Relaxed crystal structures

CdZnTe2 (R3m), relaxed in rev-vdW-DF2:
{"group": "R3m", "cell": {"a": 4.478, "c": 22.101}, "sites": [["Cd", "3a", 0, 0, 0], ["Te", "3a", 0, 0, 0.1279], ["Zn", "3a", 0, 0, 0.4978], ["Te", "3a", 0, 0, 0.6179]]}

Cd2TeSe (R3m), relaxed in rev-vdW-DF2:
{"group": "R3m", "cell": {"a": 4.491, "c": 22.01}, "sites": [["Cd", "3a", 0, 0, 0], ["Te", "3a", 0, 0, 0.1289], ["Cd", "3a", 0, 0, 0.5102], ["Se", "3a", 0, 0, 0.631]]}

Cd2ZnTe3 (R3m), relaxed in rev-vdW-DF2:
{"group": "R3m", "cell": {"a": 4.528, "c": 33.563}, "sites": [["Cd", "3a", 0, 0, 0], ["Te", "3a", 0, 0, 0.0845], ["Zn", "3a", 0, 0, 0.7746], ["Te", "3a", 0, 0, 0.8537], ["Cd", "3a", 0, 0, 0.5512], ["Te", "3a", 0, 0, 0.6354]]}

Cd5Te3Se2 (R3m), relaxed in rev-vdW-DF2:
{"group": "R3m", "cell": {"a": 4.521, "c": 55.373}, "sites": [["Cd", "3a", 0, 0, 0], ["Te", "3a", 0, 0, 0.051], ["Cd", "3a", 0, 0, 0.403], ["Se", "3a", 0, 0, 0.4511], ["Cd", "3a", 0, 0, 0.7982], ["Te", "3a", 0, 0, 0.8495], ["Cd", "3a", 0, 0, 0.2015], ["Se", "3a", 0, 0, 0.2495], ["Cd", "3a", 0, 0, 0.5966], ["Te", "3a", 0, 0, 0.6479]]}

TlPb2SbTe4 (R3m), relaxed in rev-vdW-DF2:
{"group": "R3m", "cell": {"a": 4.538, "c": 46.391}, "sites": [["Tl", "3a", 0, 0, 0], ["Te", "3a", 0, 0, 0.3811], ["Sb", "3a", 0, 0, 0.7506], ["Te", "3a", 0, 0, 0.1212], ["Pb", "3a", 0, 0, 0.5006], ["Te", "3a", 0, 0, 0.8717], ["Pb", "3a", 0, 0, 0.2512], ["Te", "3a", 0, 0, 0.6218]]}

Cd2TeSe (P3m1), relaxed in rev-vdW-DF2:
{"group": "P3m1", "cell": {"a": 4.485, "c": 7.363}, "sites": [["Cd", "1b", "1/3", "2/3", 0], ["Te", "1b", "1/3", "2/3", 0.3861], ["Cd", "1c", "2/3", "1/3", 0.531], ["Se", "1c", "2/3", "1/3", 0.8925]]}

Cd5Te3Se2 (R3m), relaxed in r2SCAN+D3:
{"group": "R3m", "cell": {"a": 4.489, "c": 55.032}, "sites": [["Cd", "3a", 0, 0, 0], ["Te", "3a", 0, 0, 0.051], ["Cd", "3a", 0, 0, 0.7365], ["Se", "3a", 0, 0, 0.7845], ["Cd", "3a", 0, 0, 0.1315], ["Te", "3a", 0, 0, 0.1828], ["Cd", "3a", 0, 0, 0.8683], ["Se", "3a", 0, 0, 0.9163], ["Cd", "3a", 0, 0, 0.2632], ["Te", "3a", 0, 0, 0.3146]]}
